Relaxed structures from a DFT study of the reaction O-AlBr2* + H → O-AlBr* + HBr (ligand's removal by a hydrogen atom; following O-H* + AlBr3 → O-AlBr2* + HBr; the grafted Al is bonded to one O and one OH of the surface) on α-cristobalite SiO2(101) with 4.9 single silanols per nm²

They can include metastable forms, forms that only their symmetry keeps from distorting, and reference structures, such as a clean host or a free molecule. Many lattices were held, and may come from another functional. Learned potentials proposed many of the starting structures, and made any amorphous part.

A slab (1 Al, 2 Br, 15 H, 64 O and 32 Si atoms), relaxed in r2SCAN+rVV10 with the first 40 atoms held:
114
Lattice="12.8567 0 0 -2.0524 12.6918 0 0 0 22.5" pbc="T T F"
H 7.08 2.814 6
H 3.353 5.987 6
H -0.375 9.16 6
H 8.755 12.333 6
H 1.73 0.184 6.474
H 10.859 3.357 6.474
H 7.132 6.53 6.474
H 3.405 9.703 6.474
O 5.86 1.102 7.332
O 2.133 4.275 7.332
O 11.262 7.448 7.332
O 7.535 10.621 7.332
Si 6.589 2.542 7.355
Si 2.862 5.715 7.355
Si -0.866 8.888 7.355
Si 8.264 12.061 7.355
Si 2.254 0.295 7.843
O 9.267 0.518 7.774
Si 11.383 3.467 7.843
O 5.539 3.691 7.774
Si 7.656 6.64 7.843
O 1.812 6.864 7.774
Si 3.929 9.813 7.843
O 10.941 10.037 7.774
O 0 2.816 7.898
O 9.129 5.989 7.898
O 5.402 9.162 7.898
O 1.675 12.335 7.898
Si 5.232 0.017 8.345
O 2.383 1.84 8.29
Si 1.505 3.19 8.345
O 11.512 5.013 8.29
Si 10.634 6.363 8.345
O 7.785 8.186 8.29
Si 6.907 9.536 8.345
O 4.058 11.358 8.29
O 7.806 2.577 8.414
O 4.078 5.75 8.414
O 0.351 8.923 8.414
O 9.481 12.096 8.414
Si 1.645 8.063 8.846
Si 9.106 1.719 8.858
O 10.408 2.673 8.867
Si 5.378 4.896 8.86
O 6.683 5.847 8.865
O 2.954 9.015 8.868
Si 10.785 11.238 8.855
O -0.774 12.199 8.862
O 5.228 0.656 9.832
O 1.524 3.844 9.814
O 10.639 7.001 9.826
O 6.983 10.164 9.826
O 1.394 7.458 10.32
O 8.911 1.15 10.366
O 5.18 4.376 10.38
O 10.63 10.658 10.353
O 0.052 2.177 11.214
Si 0.835 3.596 11.245
O 5.503 8.473 11.191
O 1.711 11.691 11.247
Si 4.546 0.412 11.274
O 9.216 5.322 11.26
Si 9.981 6.755 11.275
Si 6.311 9.875 11.252
O 5.262 11.083 11.535
O -0.191 4.798 11.572
O 8.954 7.955 11.62
O 3.574 1.634 11.662
Si 1.894 7.666 11.842
Si 9.387 1.345 11.907
Si 5.636 4.572 11.926
Si 11.087 10.886 11.896
O 3.371 7.028 12.007
O 10.864 0.762 12.157
O 7.109 3.965 12.157
O 2.049 9.23 12.193
O -0.31 10.272 12.199
O -1.658 12.46 12.241
O 9.443 2.899 12.324
Si 4.878 7.496 12.326
O 5.75 0.385 12.378
Si 12.419 1.142 12.371
O 1.995 3.627 12.366
Si 8.66 4.312 12.409
O 5.732 6.128 12.378
O 11.149 6.79 12.391
O 7.414 9.897 12.426
Si 1.254 10.628 12.403
Si 5.023 12.22 12.639
Si -0.405 5.902 12.743
O 8.346 0.487 12.836
Si 3.308 2.784 12.784
O 0.879 6.886 12.83
Si 8.779 9.076 12.789
O 9.998 10.134 12.816
O 4.591 3.766 12.859
O 4.993 8.401 13.686
O -0.194 1.842 13.821
O 1.67 11.246 13.82
O 8.867 5.015 13.862
H 4.991 10.397 14.01
O 4.623 11.312 14.026
O -0.755 5.162 14.147
H 0.71 1.788 14.172
O 2.89 2.152 14.212
H 9.773 5.039 14.204
O 8.659 8.395 14.245
H -0.398 4.277 14.294
H 8.469 7.452 14.295
H 4.474 8.18 14.475
H 3.534 1.661 14.751
Al 2.955 11.317 14.947
Br 5.101 0.589 16.099
Br 3.152 9.431 16.22

A slab (1 Al, 2 Br, 15 H, 64 O and 32 Si atoms), relaxed in r2SCAN+rVV10 with the first 40 atoms held:
114
Lattice="12.8567 0 0 -2.0524 12.6918 0 0 0 22.5" pbc="T T F"
H 7.08 2.814 6
H 3.353 5.987 6
H -0.375 9.16 6
H 8.755 12.333 6
H 1.73 0.184 6.474
H 10.859 3.357 6.474
H 7.132 6.53 6.474
H 3.405 9.703 6.474
O 5.86 1.102 7.332
O 2.133 4.275 7.332
O 11.262 7.448 7.332
O 7.535 10.621 7.332
Si 6.589 2.542 7.355
Si 2.862 5.715 7.355
Si -0.866 8.888 7.355
Si 8.264 12.061 7.355
Si 2.254 0.295 7.843
O 9.267 0.518 7.774
Si 11.383 3.467 7.843
O 5.539 3.691 7.774
Si 7.656 6.64 7.843
O 1.812 6.864 7.774
Si 3.929 9.813 7.843
O 10.941 10.037 7.774
O 0 2.816 7.898
O 9.129 5.989 7.898
O 5.402 9.162 7.898
O 1.675 12.335 7.898
Si 5.232 0.017 8.345
O 2.383 1.84 8.29
Si 1.505 3.19 8.345
O 11.512 5.013 8.29
Si 10.634 6.363 8.345
O 7.785 8.186 8.29
Si 6.907 9.536 8.345
O 4.058 11.358 8.29
O 7.806 2.577 8.414
O 4.078 5.75 8.414
O 0.351 8.923 8.414
O 9.481 12.096 8.414
Si 9.105 1.718 8.857
O 10.407 2.674 8.868
Si 5.379 4.895 8.857
O 6.683 5.848 8.865
Si 1.649 8.064 8.85
O 2.953 9.021 8.865
Si 10.783 11.236 8.857
O -0.776 12.198 8.863
O 5.217 0.662 9.829
O 1.505 3.842 9.816
O 10.64 7.001 9.826
O 6.97 10.197 9.809
O 1.449 7.47 10.337
O 8.908 1.142 10.362
O 5.191 4.358 10.372
O 10.62 10.651 10.355
O 5.469 8.509 11.144
O 0.029 2.203 11.249
Si 6.265 9.916 11.22
Si 4.52 0.452 11.27
Si 0.817 3.621 11.253
O 9.203 5.338 11.267
Si 9.971 6.768 11.272
O 1.656 11.748 11.26
O 5.217 11.118 11.514
O 3.571 1.697 11.64
O -0.197 4.838 11.572
O 8.944 7.975 11.598
Si 9.374 1.342 11.905
Si 5.648 4.581 11.914
Si 1.918 7.721 11.868
Si 11.066 10.883 11.901
O 3.399 7.124 12.112
O 10.847 0.757 12.17
O 7.112 3.964 12.174
O 2.042 9.294 12.187
O -0.331 10.281 12.222
O -1.687 12.459 12.234
O 9.445 2.9 12.302
O 5.775 6.149 12.304
Si 4.939 7.525 12.33
O 5.723 0.421 12.375
Si 12.401 1.145 12.389
O 1.982 3.671 12.368
Si 8.666 4.312 12.412
O 11.131 6.821 12.399
O 7.384 9.956 12.382
Si 1.226 10.676 12.42
Si 4.986 12.242 12.636
Si -0.403 5.95 12.738
Si 8.72 9.103 12.744
O 8.321 0.496 12.832
Si 3.301 2.832 12.778
O 0.875 6.938 12.825
O 9.978 10.112 12.823
O 4.582 3.819 12.858
O 5.172 8.352 13.727
O 1.634 11.298 13.834
O -0.207 1.811 13.851
O 8.916 4.991 13.869
H 4.923 10.41 14.028
O 4.574 11.331 14.014
H 0.703 1.775 14.185
O 2.881 2.187 14.199
H 9.823 4.945 14.205
O -0.757 5.225 14.152
H 6.012 8.194 14.182
O 8.359 8.4 14.165
H -0.301 4.405 14.371
H 8.782 7.561 14.379
H 3.537 1.717 14.746
Al 2.913 11.383 14.976
Br 5.136 0.716 16.026
Br 3.114 9.585 16.321

A slab (1 Al, 2 Br, 15 H, 64 O and 32 Si atoms), relaxed in r2SCAN+rVV10 with the first 40 atoms held:
114
Lattice="12.8567 0 0 -2.0524 12.6918 0 0 0 22.5" pbc="T T F"
H 7.08 2.814 6
H 3.353 5.987 6
H -0.375 9.16 6
H 8.755 12.333 6
H 1.73 0.184 6.474
H 10.859 3.357 6.474
H 7.132 6.53 6.474
H 3.405 9.703 6.474
O 5.86 1.102 7.332
O 2.133 4.275 7.332
O 11.262 7.448 7.332
O 7.535 10.621 7.332
Si 6.589 2.542 7.355
Si 2.862 5.715 7.355
Si -0.866 8.888 7.355
Si 8.264 12.061 7.355
Si 2.254 0.295 7.843
O 9.267 0.518 7.774
Si 11.383 3.467 7.843
O 5.539 3.691 7.774
Si 7.656 6.64 7.843
O 1.812 6.864 7.774
Si 3.929 9.813 7.843
O 10.941 10.037 7.774
O 0 2.816 7.898
O 9.129 5.989 7.898
O 5.402 9.162 7.898
O 1.675 12.335 7.898
Si 5.232 0.017 8.345
O 2.383 1.84 8.29
Si 1.505 3.19 8.345
O 11.512 5.013 8.29
Si 10.634 6.363 8.345
O 7.785 8.186 8.29
Si 6.907 9.536 8.345
O 4.058 11.358 8.29
O 7.806 2.577 8.414
O 4.078 5.75 8.414
O 0.351 8.923 8.414
O 9.481 12.096 8.414
Si 10.774 11.239 8.849
Si 9.105 1.716 8.858
O 10.406 2.676 8.864
Si 5.378 4.894 8.855
O 6.681 5.849 8.868
Si 1.654 8.067 8.857
O 2.956 9.022 8.865
O -0.773 12.188 8.866
O 5.269 0.637 9.835
O 1.524 3.831 9.825
O 10.618 6.996 9.832
O 6.979 10.184 9.805
O 8.914 1.129 10.35
O 10.523 10.673 10.341
O 5.166 4.367 10.37
O 1.508 7.511 10.374
O 0.03 2.2 11.242
O 5.446 8.581 11.226
Si 6.253 10.002 11.215
O 1.641 11.764 11.242
Si 4.588 0.425 11.281
Si 0.841 3.604 11.267
O 9.184 5.359 11.312
Si 9.964 6.776 11.292
O 5.232 11.218 11.435
O 3.636 1.695 11.581
O -0.149 4.838 11.59
O 8.942 7.992 11.62
Si 9.356 1.34 11.898
Si 5.636 4.565 11.909
Si 1.906 7.776 11.925
Si 11.018 10.895 11.865
O -0.382 10.236 12.045
O 7.095 3.945 12.144
O 10.839 0.752 12.156
O -1.686 12.46 12.235
O 9.456 2.909 12.253
O 5.756 6.149 12.29
O 3.397 7.224 12.273
Si 4.957 7.532 12.341
O 2.005 9.349 12.271
O 5.714 0.354 12.44
Si 12.385 1.145 12.378
O 1.997 3.606 12.398
Si 8.647 4.294 12.423
O 11.146 6.817 12.392
O 7.389 10.007 12.359
Si 1.13 10.706 12.358
Si 8.71 9.139 12.737
Si 5.012 12.189 12.73
O 8.305 0.541 12.832
Si 3.337 2.77 12.755
Si -0.395 5.946 12.751
O 0.865 6.964 12.848
O 9.972 10.139 12.846
O 4.566 3.823 12.865
O -0.228 1.82 13.841
O 5.402 8.274 13.823
O 1.283 11.441 13.799
O 8.797 4.898 13.913
H 6.353 8.087 14.033
O 4.862 11.242 14.006
O 3.005 2.001 14.148
O 8.352 8.357 14.121
H 0.678 1.775 14.178
H 9.679 5.104 14.244
O -0.719 5.218 14.165
H 3.358 1.107 14.26
H -0.41 4.314 14.294
H 1.649 10.902 14.52
H 8.256 8.867 14.941
Al 4.881 9.785 14.893
Br 2.837 9.157 15.688
Br 6.527 9.74 16.476

A slab (1 Al, 2 Br, 15 H, 64 O and 32 Si atoms), relaxed in r2SCAN+rVV10 with the first 40 atoms held:
114
Lattice="12.8567 0 0 -2.0524 12.6918 0 0 0 22.5" pbc="T T F"
H 7.08 2.814 6
H 3.353 5.987 6
H -0.375 9.16 6
H 8.755 12.333 6
H 1.73 0.184 6.474
H 10.859 3.357 6.474
H 7.132 6.53 6.474
H 3.405 9.703 6.474
O 5.86 1.102 7.332
O 2.133 4.275 7.332
O 11.262 7.448 7.332
O 7.535 10.621 7.332
Si 6.589 2.542 7.355
Si 2.862 5.715 7.355
Si -0.866 8.888 7.355
Si 8.264 12.061 7.355
Si 2.254 0.294 7.843
O 9.266 0.518 7.774
Si 11.383 3.467 7.843
O 5.539 3.691 7.774
Si 7.656 6.64 7.843
O 1.812 6.864 7.774
Si 3.929 9.813 7.843
O 10.942 10.037 7.774
O 0 2.816 7.898
O 9.129 5.989 7.898
O 5.402 9.162 7.898
O 1.675 12.335 7.898
Si 5.232 0.017 8.345
O 2.383 1.84 8.29
Si 1.505 3.19 8.345
O 11.512 5.013 8.29
Si 10.634 6.363 8.345
O 7.785 8.186 8.29
Si 6.907 9.536 8.345
O 4.058 11.358 8.29
O 7.806 2.577 8.414
O 4.078 5.75 8.414
O 0.351 8.923 8.414
O 9.48 12.096 8.414
Si 1.644 8.062 8.847
Si 9.106 1.719 8.858
O 10.408 2.673 8.868
Si 5.377 4.896 8.86
O 6.683 5.846 8.865
O 2.954 9.014 8.868
Si 10.785 11.238 8.855
O -0.775 12.2 8.863
O 5.229 0.656 9.832
O 1.523 3.845 9.814
O 10.637 7.002 9.825
O 6.984 10.164 9.826
O 1.395 7.458 10.321
O 8.912 1.15 10.366
O 5.18 4.376 10.38
O 10.632 10.659 10.354
O 0.049 2.183 11.215
Si 0.835 3.6 11.246
O 5.504 8.473 11.192
O 1.71 11.693 11.249
Si 4.546 0.413 11.274
O 9.216 5.326 11.263
Si 9.98 6.759 11.276
Si 6.311 9.876 11.253
O 5.264 11.085 11.538
O -0.188 4.803 11.574
O 8.956 7.961 11.618
O 3.576 1.636 11.662
Si 1.895 7.667 11.843
Si 9.389 1.347 11.906
Si 5.638 4.573 11.926
Si 11.089 10.89 11.895
O 3.372 7.029 12.009
O 10.865 0.763 12.159
O 7.11 3.964 12.154
O 2.051 9.232 12.192
O -0.308 10.275 12.202
O -1.655 12.465 12.237
O 9.445 2.901 12.319
Si 4.88 7.497 12.326
O 5.749 0.386 12.38
Si 12.421 1.145 12.372
O 1.996 3.628 12.367
Si 8.661 4.313 12.409
O 5.735 6.129 12.376
O 11.15 6.796 12.39
O 7.413 9.897 12.429
Si 1.255 10.628 12.405
Si 5.024 12.223 12.64
Si -0.405 5.909 12.744
O 8.346 0.49 12.836
Si 3.31 2.786 12.784
O 0.881 6.891 12.833
Si 8.783 9.081 12.789
O 9.999 10.142 12.817
O 4.592 3.768 12.861
O 4.999 8.397 13.689
O -0.192 1.842 13.824
O 1.673 11.244 13.822
O 8.864 5.009 13.865
H 5.002 10.405 14.019
O 4.625 11.317 14.03
O -0.76 5.171 14.149
H 0.712 1.791 14.171
O 2.89 2.152 14.212
H 9.771 5.043 14.204
O 8.679 8.401 14.247
H -0.395 4.291 14.304
H 8.445 7.469 14.304
H 4.472 8.182 14.474
H 3.533 1.659 14.751
Al 2.956 11.313 14.952
Br 5.085 0.576 16.117
Br 3.161 9.421 16.216

A slab (1 Al, 2 Br, 16 H, 64 O and 32 Si atoms, net moment 1 μB), relaxed in r2SCAN+rVV10 with the first 40 atoms held:
115
Lattice="12.8567 0 0 -2.0524 12.6918 0 0 0 25" pbc="T T F"
H 7.08 2.814 6
H 3.353 5.987 6
H -0.375 9.16 6
H 8.755 12.333 6
H 1.73 0.184 6.474
H 10.859 3.357 6.474
H 7.132 6.53 6.474
H 3.405 9.703 6.474
O 5.86 1.102 7.332
O 2.133 4.275 7.332
O 11.262 7.448 7.332
O 7.535 10.621 7.332
Si 6.589 2.542 7.355
Si 2.862 5.715 7.355
Si -0.866 8.888 7.355
Si 8.264 12.061 7.355
Si 2.254 0.294 7.843
O 9.266 0.518 7.774
Si 11.383 3.467 7.843
O 5.539 3.691 7.774
Si 7.656 6.64 7.843
O 1.812 6.864 7.774
Si 3.929 9.813 7.843
O 10.942 10.037 7.774
O 0 2.816 7.898
O 9.129 5.989 7.898
O 5.402 9.162 7.898
O 1.675 12.335 7.898
Si 5.232 0.017 8.345
O 2.383 1.84 8.29
Si 1.505 3.19 8.345
O 11.512 5.013 8.29
Si 10.634 6.363 8.345
O 7.785 8.186 8.29
Si 6.907 9.536 8.345
O 4.058 11.358 8.29
O 7.806 2.577 8.414
O 4.078 5.75 8.414
O 0.351 8.923 8.414
O 9.48 12.096 8.414
Si 1.644 8.064 8.846
Si 9.106 1.718 8.858
O 10.408 2.673 8.868
Si 5.377 4.896 8.861
O 6.683 5.846 8.865
O 2.954 9.014 8.868
Si 10.785 11.237 8.856
O -0.775 12.2 8.862
O 5.228 0.656 9.832
O 1.52 3.844 9.814
O 10.638 7.002 9.825
O 6.986 10.165 9.825
O 1.388 7.464 10.321
O 8.91 1.148 10.366
O 5.179 4.375 10.38
O 10.631 10.655 10.352
O 0.05 2.178 11.216
Si 0.833 3.597 11.246
O 5.508 8.474 11.189
Si 4.547 0.412 11.275
O 9.217 5.322 11.258
Si 9.98 6.756 11.275
Si 6.314 9.876 11.252
O 1.714 11.69 11.251
O 5.265 11.084 11.535
O -0.192 4.798 11.576
O 8.954 7.955 11.619
O 3.575 1.634 11.664
Si 1.896 7.667 11.84
Si 9.388 1.344 11.906
Si 5.636 4.572 11.927
Si 11.09 10.885 11.894
O 3.374 7.028 11.987
O 10.864 0.759 12.155
O 7.11 3.964 12.153
O 2.054 9.229 12.202
O -0.306 10.271 12.2
O -1.657 12.459 12.236
O 9.443 2.898 12.32
Si 4.878 7.496 12.319
O 5.751 0.384 12.38
Si 12.419 1.14 12.372
O 1.995 3.628 12.364
Si 8.661 4.311 12.406
O 5.733 6.128 12.376
O 11.148 6.792 12.39
O 7.416 9.897 12.428
Si 1.256 10.627 12.408
Si 5.024 12.218 12.639
Si -0.405 5.906 12.744
O 8.347 0.486 12.837
Si 3.308 2.786 12.785
O 0.882 6.887 12.828
Si 8.781 9.076 12.79
O 10.001 10.133 12.816
O 4.592 3.766 12.86
O 4.98 8.398 13.684
O -0.195 1.833 13.824
O 1.67 11.243 13.826
O 8.866 5.012 13.86
H 4.978 10.388 14.007
O 4.621 11.308 14.025
H 0.71 1.783 14.172
O 2.885 2.155 14.212
H 9.771 5.04 14.201
O -0.76 5.176 14.152
O 8.669 8.396 14.246
H -0.374 4.308 14.324
H 8.452 7.459 14.299
H 4.461 8.124 14.458
H 3.532 1.674 14.756
Al 2.957 11.338 14.949
H 2.908 7.049 15.098
Br 5.117 0.623 16.077
Br 3.158 9.49 16.282

A slab (1 Al, 2 Br, 16 H, 64 O and 32 Si atoms, net moment 1 μB), relaxed in r2SCAN+rVV10 with the first 40 atoms held:
115
Lattice="12.8567 0 0 -2.0524 12.6918 0 0 0 25" pbc="T T F"
H 7.08 2.814 6
H 3.353 5.987 6
H -0.375 9.16 6
H 8.755 12.333 6
H 1.73 0.184 6.474
H 10.859 3.357 6.474
H 7.132 6.53 6.474
H 3.405 9.703 6.474
O 5.86 1.102 7.332
O 2.133 4.275 7.332
O 11.262 7.448 7.332
O 7.535 10.621 7.332
Si 6.589 2.542 7.355
Si 2.862 5.715 7.355
Si -0.866 8.888 7.355
Si 8.264 12.061 7.355
Si 2.254 0.294 7.843
O 9.266 0.518 7.774
Si 11.383 3.467 7.843
O 5.539 3.691 7.774
Si 7.656 6.64 7.843
O 1.812 6.864 7.774
Si 3.929 9.813 7.843
O 10.942 10.037 7.774
O 0 2.816 7.898
O 9.129 5.989 7.898
O 5.402 9.162 7.898
O 1.675 12.335 7.898
Si 5.232 0.017 8.345
O 2.383 1.84 8.29
Si 1.505 3.19 8.345
O 11.512 5.013 8.29
Si 10.634 6.363 8.345
O 7.785 8.186 8.29
Si 6.907 9.536 8.345
O 4.058 11.358 8.29
O 7.806 2.577 8.414
O 4.078 5.75 8.414
O 0.351 8.923 8.414
O 9.48 12.096 8.414
Si 1.645 8.063 8.845
Si 9.106 1.719 8.858
O 10.409 2.673 8.868
Si 5.376 4.895 8.859
O 6.683 5.846 8.866
O 2.954 9.014 8.868
Si 10.785 11.238 8.857
O -0.775 12.2 8.862
O 5.225 0.656 9.832
O 1.528 3.85 9.81
O 10.642 6.996 9.83
O 6.981 10.157 9.829
O 1.393 7.456 10.317
O 8.912 1.153 10.366
O 5.172 4.369 10.375
O 10.634 10.668 10.36
O 0.067 2.163 11.195
Si 0.837 3.588 11.236
O 5.494 8.485 11.215
Si 4.554 0.41 11.28
O 9.199 5.325 11.253
Si 9.98 6.749 11.278
Si 6.311 9.882 11.26
O 1.723 11.687 11.259
O 5.275 11.099 11.542
O -0.205 4.776 11.564
O 8.965 7.958 11.623
O 3.576 1.63 11.668
Si 1.895 7.661 11.838
Si 9.391 1.353 11.905
Si 5.631 4.565 11.92
Si -1.762 10.89 11.902
O 3.37 7.016 12
O 7.102 3.947 12.141
O 10.87 0.77 12.151
O 2.05 9.222 12.194
O -0.302 10.276 12.204
O 9.452 2.909 12.318
Si 4.875 7.487 12.331
O -1.656 12.462 12.262
O 5.761 0.396 12.378
Si 12.425 1.147 12.365
O 1.994 3.628 12.359
Si 8.647 4.31 12.398
O 5.738 6.122 12.362
O 11.141 6.757 12.404
O 7.418 9.894 12.432
Si 1.265 10.625 12.416
Si -0.4 5.88 12.737
Si 5.032 12.231 12.654
O 8.354 0.503 12.84
Si 3.305 2.783 12.784
O 0.875 6.873 12.816
Si 8.787 9.078 12.792
O 10.005 10.136 12.821
O 4.585 3.77 12.86
O 4.97 8.345 13.725
O -0.193 1.878 13.804
O 1.68 11.236 13.835
O 8.831 5.014 13.854
H 5.028 10.426 14.034
O 4.652 11.333 14.045
H 0.71 1.824 14.158
O 2.874 2.163 14.214
H -0.444 4.195 14.211
O -0.679 5.132 14.156
H 9.729 5.051 14.211
O 8.679 8.397 14.25
H 8.415 7.472 14.3
H 4.417 8.039 14.462
H 3.516 1.666 14.755
Al 2.945 11.283 15.012
H 1.943 6.503 15.645
Br 2.379 7.862 15.837
Br 5.111 0.652 16.067

A slab (1 Al, 1 Br, 15 H, 64 O and 32 Si atoms, net moment 1 μB), relaxed in r2SCAN+rVV10 with the first 40 atoms held:
113
Lattice="12.8567 0 0 -2.0524 12.6918 0 0 0 25" pbc="T T F"
H 7.08 2.814 6
H 3.353 5.987 6
H -0.375 9.16 6
H 8.755 12.333 6
H 1.73 0.184 6.474
H 10.859 3.357 6.474
H 7.132 6.53 6.474
H 3.405 9.703 6.474
O 5.86 1.102 7.332
O 2.133 4.275 7.332
O 11.262 7.448 7.332
O 7.535 10.621 7.332
Si 6.589 2.542 7.355
Si 2.862 5.715 7.355
Si -0.866 8.888 7.355
Si 8.264 12.061 7.355
Si 2.254 0.294 7.843
O 9.266 0.518 7.774
Si 11.383 3.467 7.843
O 5.539 3.691 7.774
Si 7.656 6.64 7.843
O 1.812 6.864 7.774
Si 3.929 9.813 7.843
O 10.942 10.037 7.774
O 0 2.816 7.898
O 9.129 5.989 7.898
O 5.402 9.162 7.898
O 1.675 12.335 7.898
Si 5.232 0.017 8.345
O 2.383 1.84 8.29
Si 1.505 3.19 8.345
O 11.512 5.013 8.29
Si 10.634 6.363 8.345
O 7.785 8.186 8.29
Si 6.907 9.536 8.345
O 4.058 11.358 8.29
O 7.806 2.577 8.414
O 4.078 5.75 8.414
O 0.351 8.923 8.414
O 9.48 12.096 8.414
Si 9.103 1.719 8.85
O 10.41 2.671 8.866
Si 5.38 4.894 8.851
O 6.683 5.847 8.867
Si 1.65 8.069 8.865
O 2.959 9.015 8.864
Si 10.774 11.237 8.853
O -0.775 12.19 8.868
O 5.295 0.638 9.832
O 1.543 3.792 9.845
O 10.671 7.002 9.824
O 6.931 10.172 9.824
O 8.876 1.148 10.34
O 10.52 10.677 10.345
O 5.19 4.322 10.353
O 1.452 7.55 10.387
O 9.254 5.285 11.21
O 5.514 8.463 11.228
O 1.807 11.579 11.168
Si 4.638 0.298 11.26
O 0.068 2.116 11.252
Si 0.871 3.518 11.281
Si 10.01 6.719 11.263
Si 6.277 9.895 11.267
O 3.592 1.498 11.599
O -0.12 4.735 11.633
O 8.968 7.898 11.614
O 5.245 11.084 11.621
Si 9.381 1.322 11.867
Si 5.688 4.513 11.883
Si 1.915 7.73 11.936
Si 11.041 10.827 11.871
O 10.845 0.667 12.034
O -0.338 10.204 11.978
O 7.165 3.919 12.114
O 3.398 7.123 12.136
O 9.535 2.881 12.274
O 5.746 6.063 12.315
O -1.7 12.38 12.32
O 5.754 0.328 12.428
Si 12.371 1.067 12.365
O 2.046 3.482 12.415
Si 8.719 4.27 12.363
O 11.171 6.732 12.388
Si 4.949 7.469 12.386
O 1.995 9.269 12.424
O 7.446 9.913 12.381
Si 1.166 10.663 12.365
Si 3.404 2.661 12.678
O 8.335 0.558 12.826
O 4.653 3.659 12.809
Si -0.371 5.87 12.766
Si 8.746 9.031 12.755
O 10.031 10.01 12.836
Si 5.059 12.194 12.794
O 0.894 6.868 12.856
O 1.232 11.526 13.703
O -0.295 1.823 13.796
O 8.934 4.98 13.815
O 5.157 8.184 13.835
O 3.188 1.846 14.141
H 9.833 4.936 14.172
O -0.723 5.132 14.176
H 6.063 8.205 14.176
O 8.381 8.316 14.17
O 4.928 11.501 14.244
H -0.445 4.211 14.268
H 8.72 7.426 14.321
H 4.758 10.552 14.279
H -0.014 1.278 14.553
H 2.527 2.242 14.734
Al 3.446 0.01 14.942
Br 1.425 0.242 16.155

A slab (1 Al, 1 Br, 15 H, 64 O and 32 Si atoms, net moment 1 μB), relaxed in r2SCAN+rVV10 with the first 40 atoms held:
113
Lattice="12.8567 0 0 -2.0524 12.6918 0 0 0 25" pbc="T T F"
H 7.08 2.814 6
H 3.353 5.987 6
H -0.375 9.16 6
H 8.755 12.333 6
H 1.73 0.184 6.474
H 10.859 3.357 6.474
H 7.132 6.53 6.474
H 3.405 9.703 6.474
O 5.86 1.102 7.332
O 2.133 4.275 7.332
O 11.262 7.448 7.332
O 7.535 10.621 7.332
Si 6.589 2.542 7.355
Si 2.862 5.715 7.355
Si -0.866 8.888 7.355
Si 8.264 12.061 7.355
Si 2.254 0.294 7.843
O 9.266 0.518 7.774
Si 11.383 3.467 7.843
O 5.539 3.691 7.774
Si 7.656 6.64 7.843
O 1.812 6.864 7.774
Si 3.929 9.813 7.843
O 10.942 10.037 7.774
O 0 2.816 7.898
O 9.129 5.989 7.898
O 5.402 9.162 7.898
O 1.675 12.335 7.898
Si 5.232 0.017 8.345
O 2.383 1.84 8.29
Si 1.505 3.19 8.345
O 11.512 5.013 8.29
Si 10.634 6.363 8.345
O 7.785 8.186 8.29
Si 6.907 9.536 8.345
O 4.058 11.358 8.29
O 7.806 2.577 8.414
O 4.078 5.75 8.414
O 0.351 8.923 8.414
O 9.48 12.096 8.414
Si 9.106 1.719 8.854
O 10.408 2.674 8.868
Si 5.379 4.895 8.854
O 6.681 5.85 8.864
Si 1.65 8.063 8.853
O 2.953 9.021 8.865
Si 10.782 11.237 8.857
O -0.776 12.197 8.864
O 5.221 0.675 9.819
O 1.519 3.832 9.823
O 10.651 7.01 9.821
O 6.933 10.19 9.819
O 1.453 7.461 10.337
O 8.915 1.145 10.359
O 5.2 4.337 10.36
O 10.607 10.657 10.354
O 0.047 2.187 11.246
O 9.202 5.347 11.241
O 5.462 8.516 11.203
O 1.702 11.725 11.247
Si 4.53 0.448 11.257
Si 0.834 3.605 11.262
Si 9.978 6.772 11.263
Si 6.259 9.921 11.253
O 3.551 1.67 11.632
O -0.182 4.819 11.581
O 8.955 7.979 11.59
O 5.224 11.125 11.592
Si 9.398 1.361 11.892
Si 5.667 4.562 11.897
Si 1.928 7.703 11.869
Si 11.079 10.874 11.894
O 3.402 7.091 12.117
O 10.862 0.751 12.157
O 7.134 3.947 12.159
O 2.056 9.274 12.188
O -0.314 10.265 12.171
O -1.671 12.447 12.248
O 9.492 2.922 12.275
O 5.79 6.128 12.277
O 5.738 0.472 12.354
Si 12.414 1.133 12.386
O 1.987 3.638 12.397
Si 8.684 4.318 12.39
O 11.136 6.808 12.391
Si 4.939 7.496 12.363
O 7.405 9.958 12.39
Si 1.242 10.657 12.402
Si -0.399 5.939 12.737
Si 8.736 9.099 12.744
Si 4.998 12.298 12.663
O 8.34 0.548 12.834
Si 3.321 2.806 12.775
O 4.602 3.791 12.836
O 0.878 6.926 12.826
O 10.002 10.1 12.826
O -0.208 1.806 13.849
O 8.933 5.003 13.846
O 5.151 8.239 13.799
O 1.603 11.282 13.822
O 4.554 11.556 14.111
H 0.692 1.749 14.202
O 2.967 2.154 14.217
H 9.844 4.961 14.175
O -0.764 5.219 14.152
H 6.021 8.131 14.209
O 8.384 8.386 14.162
H 4.962 10.7 14.341
H -0.313 4.396 14.372
H 8.799 7.538 14.359
H 3.612 1.579 14.662
Al 2.792 11.716 14.995
Br 3.179 10.112 16.58
